Relaxed structures: amorphous Co52B23Fe20Si5

A learned potential made each cell by melting and quenching, and DFT then relaxed it at 0 K.

A cell of the glass, with its volume free (B23Co51Fe20Si5), relaxed in r2SCAN:
99
Lattice="9.8953 0 0 0 9.8953 0 0 0 9.8953" pbc="T T T"
Co 2.174 1.752 0.032
Co 4.092 0.074 0.077
Fe 5.467 8.081 0.136
B 0.206 1.101 0.282
Fe 0.595 3.556 0.302
Co 4.657 2.262 0.399
Co 7.929 7.616 0.406
B 0.008 7.989 0.436
Co 2.748 5.072 0.478
Co 9.889 5.925 0.706
Co 8.404 2.284 0.775
B 6.265 6.189 0.921
Co 5.064 4.512 1.117
B 6.396 3.034 1.22
Co 7.646 4.743 1.161
Fe 1.462 9.321 1.179
B 3.507 8.605 1.395
Co 8.898 9.759 1.457
B 6.973 8.961 1.647
Co 4.413 6.72 1.708
Si 2.839 3.148 1.786
Si 1.956 6.764 1.769
Fe 6.539 1.135 2.007
B 9.228 3.58 2.118
Co 0.763 1.814 2.218
Fe 3.229 0.791 2.282
Co 5.127 9.137 2.437
Co 1.125 4.485 2.472
Fe 9.674 7.688 2.51
Co 7.078 7.155 2.624
Co 4.887 2.834 2.786
Co 7.359 3.415 3.038
Co 8.478 1.424 3.205
Co 8.812 5.467 3.162
Co 2.955 8.165 3.231
Fe 3.393 5.168 3.337
Co 5.828 5.254 3.278
B 4.966 0.987 3.459
Fe 7.204 9.262 3.842
Co 9.657 3.234 4.041
Co 1.215 6.403 3.976
Si 5.093 7.498 3.962
Co 9.698 9.587 3.972
Co 2.26 2.75 4.17
B 0.628 1.489 4.34
B 1.204 8.306 4.285
Co 2.177 0.2 4.441
Co 6.492 1.704 4.54
B 1.034 4.563 4.561
Co 8.767 7.365 4.701
B 6.997 6.29 4.8
Fe 4.497 3.233 4.95
B 8.002 3.04 5.042
Co 4.826 9.671 4.973
Co 6.502 4.224 5.297
Fe 8.766 5.078 5.538
Fe 4.767 5.862 5.522
Fe 2.877 7.426 5.483
B 3.504 1.419 5.635
Co 2.689 4.82 5.643
Co 8.988 1.495 5.667
Co 6.552 8.015 5.896
B 6.529 0.291 6.011
Si 8.436 9.226 6.071
Co 0.598 3.501 6.306
Co 0.848 6.114 6.316
B 2.932 2.944 6.359
Fe 0.793 8.688 6.371
Fe 1.516 1.368 6.495
Co 3.182 9.542 6.569
Co 5.745 2.143 6.786
Co 6.55 5.766 7.041
Co 7.968 3.374 7.132
Fe 8.76 7.072 7.182
B 9.699 0.491 7.289
Co 4.562 4.164 7.263
Fe 4.592 7.457 7.358
B 2.387 7.959 7.619
Co 7.626 1.029 7.7
Co 5.434 9.701 7.682
Fe 2.862 5.858 7.831
Fe 3.681 1.677 8.012
Co 9.657 4.847 8.11
Co 2.12 3.603 8.17
Si 6.994 8.151 8.2
Co 9.791 2.133 8.411
B 3.641 9.058 8.362
Co 0.753 7.227 8.594
Fe 1.594 9.833 8.603
B 5.697 1.45 8.778
Co 9.163 9.302 8.878
Co 6.382 3.441 9.045
Fe 7.641 5.693 8.997
Co 4.993 5.833 9.088
B 8.424 3.628 9.157
B 4.072 3.859 9.228
B 1.3 5.383 9.152
Co 3.048 7.588 9.608
Co 6.914 0.12 9.785

A cell of the glass, with its volume free (B23Co53Fe20Si5), relaxed in r2SCAN:
101
Lattice="9.9635 0 0 0 9.9635 0 0 0 9.9635" pbc="T T T"
Co 1.427 8.44 0.077
B 3.625 8.549 0.051
Co 9.552 2.398 0.17
B 2.727 0.018 0.445
Co 4.896 2.799 0.429
Co 1.499 5.899 0.425
Fe 4.87 0.171 0.547
Co 5.103 7.243 0.607
Co 7.098 9.055 0.597
B 2.955 7.186 0.82
Co 1.032 0.575 1.296
B 1.64 2.402 1.402
Co 7.975 4.271 1.377
Co 3.063 3.937 1.664
Fe 5.666 4.868 1.686
Si 9.597 5.976 1.753
Co 9.365 8.583 1.81
Co 0.61 3.945 1.892
Fe 8.524 0.804 1.977
Fe 3.45 1.463 2.037
Co 7.494 6.922 2.122
Fe 6.15 1.462 2.21
B 9.017 2.791 2.241
Co 3.611 6.111 2.24
Co 3.122 8.969 2.166
Co 1.487 7.323 2.406
Co 5.594 8.673 2.386
B 4.764 3.086 2.571
B 7.569 9.007 2.685
B 4.573 0.243 3.251
B 7.224 5.255 3.263
Si 0.912 9.494 3.277
Co 5.602 6.497 3.519
Co 6.524 3.463 3.589
Co 9.117 4.575 3.616
Co 0.248 1.758 3.663
Fe 2.294 2.901 3.676
Co 1.756 5.323 3.67
Fe 9.589 7.201 3.758
B 6.812 8.073 3.986
Si 7.982 1.844 4.064
Fe 4.223 4.507 4.111
B 3.626 6.573 4.186
Co 6.386 0.117 4.254
Co 2.837 0.512 4.328
Co 4.64 2.047 4.437
Co 8.749 9.382 4.425
Fe 4.468 8.512 4.537
Fe 2.068 7.905 4.681
B 6.277 4.927 4.886
Co 7.686 6.454 4.944
Co 0.545 3.756 5.433
B 1.39 1.98 5.534
Co 0.35 6.006 5.544
Co 0.941 0.004 5.602
Fe 8.055 4.053 5.601
B 9.906 8.063 5.677
Co 5.208 6.347 5.771
B 7.501 0.29 5.893
Co 6.616 2.1 5.891
Co 2.912 3.621 5.911
Co 2.731 5.937 5.867
Fe 9.221 1.649 6.151
Fe 6.616 8.287 6.224
B 2.856 9.436 6.16
Co 4.903 0.232 6.289
B 4.641 2.374 6.635
Co 5.458 4.222 6.714
Co 2.805 1.411 6.826
Co 3.931 7.871 6.761
Co 9.032 9.32 7.001
B 9.558 4.572 7.115
Co 1.448 8.055 7.084
B 3.841 5.429 7.445
Co 7.483 5.553 7.359
Co 9.349 6.774 7.399
B 6.146 2.613 7.828
Co 0.74 2.813 7.75
Co 8.127 3.12 7.838
Co 1.52 5.199 7.757
Co 7.121 0.602 7.89
Fe 0.962 0.455 8.193
Co 3.598 3.449 8.19
Co 5.5 6.406 8.181
B 9.066 1.456 8.316
Co 3.13 9.542 8.335
Co 7.548 8.047 8.403
Co 4.795 1.326 8.459
B 9.958 8.387 8.527
Fe 5.38 8.789 8.524
Co 3.051 7.046 8.712
B 0.909 6.867 8.751
Co 6.322 4.184 9.164
Fe 9.238 4.796 9.276
Fe 2.644 1.792 9.55
Si 1.572 3.813 9.671
Fe 3.936 5.154 9.72
Fe 9.105 9.867 9.69
Fe 7.176 1.94 9.886
Si 7.109 6.191 9.916
Co 9.15 7.2 9.908

A cell of the glass, with its volume free (B23Co51Fe20Si5), relaxed in r2SCAN:
99
Lattice="9.8955 0 0 0 9.8955 0 0 0 9.8955" pbc="T T T"
B 3.155 4.606 0.133
Co 5.804 2.308 0.432
B 7.225 5.081 0.41
Co 2.096 3.034 0.544
Co 3.539 6.437 0.799
Co 6.113 6.831 0.779
Si 1.198 7.061 0.92
Fe 8.859 6.285 1.02
Co 2.736 9.143 1.062
B 0.388 3.901 1.184
Co 7.611 8.68 1.275
B 2.082 1.155 1.361
Fe 8.166 3.528 1.393
Co 0.188 1.795 1.567
Fe 5.522 9.668 1.689
Co 7.571 1.21 1.757
Co 4.078 3.846 1.826
Co 0.086 8.819 1.769
Co 3.938 1.484 2.029
B 4.366 7.816 1.996
Co 6.156 4.739 2.088
Co 1.947 5.068 2.07
B 5.903 2.708 2.344
B 8.143 7.465 2.709
Fe 1.905 2.815 2.902
Co 2.275 7.61 2.895
Co 6.121 7.596 3.11
Co 1.893 0.412 3.18
Co 9.77 3.983 3.211
Co 4.179 6.026 3.234
Fe 0.093 6.628 3.259
Co 7.803 5.56 3.393
Fe 7.887 9.486 3.507
Co 7.509 3.019 3.634
Co 4.033 9.146 3.596
Co 5.785 1.272 3.687
Si 9.416 1.52 3.668
B 3.332 4.168 3.689
Si 0.432 8.853 4.01
B 5.967 9.253 4.187
Fe 5.265 3.813 4.301
B 5.956 5.965 4.287
Fe 1.898 5.442 4.441
Fe 3.531 1.733 4.454
Fe 7.81 7.474 4.922
Co 1.264 2.116 5.141
Co 9.54 5.354 5.197
Co 2.869 7.577 5.171
Co 9.229 0.142 5.605
Co 8.999 2.924 5.558
Fe 7.271 4.761 5.595
Fe 5.339 7.85 5.605
Co 6.668 2.173 5.668
Co 4.425 5.654 5.741
Fe 1.963 9.739 5.743
Co 4.86 0.361 5.807
Co 3.048 3.724 5.815
Fe 0.156 7.599 5.91
B 0.896 3.974 5.954
Si 7.051 9.814 5.995
B 4.663 2.446 6.128
B 6.65 6.471 6.524
B 8.441 6.324 6.659
Fe 1.624 5.765 6.851
B 7.553 3.291 7.03
B 3.428 6.953 7.045
B 1.909 7.934 6.964
Co 3.081 1.434 7.138
Co 0.508 1.498 7.239
Co 5.503 4.034 7.164
Co 7.637 8.166 7.373
Co 3.778 8.858 7.384
Co 9.283 4.409 7.481
Co 8.163 1.484 7.65
B 5.718 9.079 7.744
Fe 5.763 1.611 7.817
Co 0.47 9.085 7.847
Fe 1.73 3.369 7.882
Co 5.288 6.847 7.893
Co 3.488 5.234 8.127
Co 9.755 6.675 8.187
Fe 7.424 6.002 8.532
B 2.449 9.37 8.688
Fe 3.936 3.002 8.837
Co 2.277 7.402 8.837
Co 7.293 3.58 8.896
B 6.57 7.974 9.094
Co 6.724 0.065 9.318
Co 1.574 1.071 9.323
Co 9.66 2.837 9.327
Si 8.77 8.211 9.381
Fe 4.103 0.713 9.487
B 8.919 4.742 9.528
Co 1.153 5.157 9.527
Co 5.271 4.842 9.632
B 7.745 1.848 9.685
Co 4.624 8.372 9.68
Co 9.172 0.448 9.756
B 1.016 9.039 9.788

A cell of the glass, with its volume free (B23Co53Fe20Si5), relaxed in r2SCAN:
101
Lattice="9.9559 0 0 0 9.9559 0 0 0 9.9559" pbc="T T T"
Co 8.536 1.116 0.085
Co 3.871 1.455 0.063
B 0.456 1.297 0.367
Fe 7.34 3.277 0.381
Co 5.774 7.497 0.749
Co 3.575 8.935 0.745
Co 3.994 3.833 0.784
B 8.979 4.755 0.771
Fe 1.228 5.004 0.807
Co 9.266 6.895 0.835
Co 0.155 9.173 0.932
B 5.532 2.282 0.966
Co 3.505 6.324 1.092
Co 5.593 0.031 1.234
Co 7.207 5.562 1.319
B 5.258 5.341 1.351
Fe 1.994 0.847 1.733
Fe 9.845 2.982 1.743
Si 7.945 9.436 1.698
B 1.316 6.869 1.76
B 1.848 8.603 1.8
Co 7.182 1.719 2.188
Co 2.201 3.243 2.311
B 7.96 3.895 2.289
B 4.758 8.331 2.352
Co 9.533 0.859 2.566
Co 5.979 3.809 2.55
Fe 4.285 2.073 2.714
Fe 9.386 5.349 2.787
Co 7.797 7.408 2.79
Si 3.955 4.732 3
Co 5.445 6.537 3.026
Co 3.016 7.467 2.993
Fe 1.8 5.331 3.157
Fe 3.595 9.859 3.292
Fe 6.294 9.329 3.371
Co 0.567 7.405 3.576
Si 1.129 9.535 3.713
B 0.706 3.581 3.77
B 7.974 0.86 3.936
Co 8.649 2.925 3.925
Co 1.729 1.73 4.101
Fe 7.332 5.342 4.109
B 4.603 8.021 4.262
Fe 6.131 1.736 4.392
Co 8.808 9.052 4.446
B 8.757 6.946 4.502
B 9.672 1.075 4.56
Fe 5.201 3.91 4.887
B 1.799 6.387 4.927
Co 3.846 6.053 4.981
Fe 2.442 4.002 5.146
Fe 0.026 5.128 5.129
Co 6.581 7.683 5.145
Co 2.579 8.314 5.136
Si 3.779 1.873 5.157
B 6.973 9.791 5.271
Co 4.819 9.763 5.413
Co 0.36 2.69 5.718
Fe 7.493 3.65 5.846
Co 8.228 1.177 6.045
Fe 0.331 7.612 6.032
Co 0.792 0.132 6.057
B 2.952 0.057 6.176
Co 5.897 5.639 6.374
Fe 8.175 6.178 6.408
Co 4.464 7.804 6.573
Co 5.532 1.924 6.74
Co 8.324 8.729 6.76
Co 2.269 6.266 6.924
Co 4.012 4.082 7.05
Si 9.293 4.074 7.216
Co 2.646 1.738 7.292
B 6.065 3.87 7.295
Co 6.33 9.63 7.277
B 4.234 6.013 7.488
Co 2.192 8.695 7.539
Co 1.587 3.788 7.575
Fe 0.179 1.626 7.933
Co 7.642 2.52 8.009
B 0.868 7.3 8.005
Co 6.342 7.324 8.018
B 8.12 0.522 8.114
Co 4.132 9.945 8.08
Co 8.846 7.141 8.367
Co 7.541 4.953 8.504
Fe 9.902 9.209 8.522
B 3.398 3.199 8.729
Co 0.404 5.499 8.692
Co 5.391 3.075 8.943
Co 3.928 7.493 8.863
Co 2.879 5.199 9.009
Co 6.218 1 9.17
Co 1.987 0.225 9.326
Co 5.346 5.457 9.271
B 5.452 8.954 9.283
Fe 9.581 3.351 9.406
Co 7.558 8.874 9.46
B 7.411 6.757 9.709
Co 1.663 7.51 9.804
Co 1.851 2.725 9.865
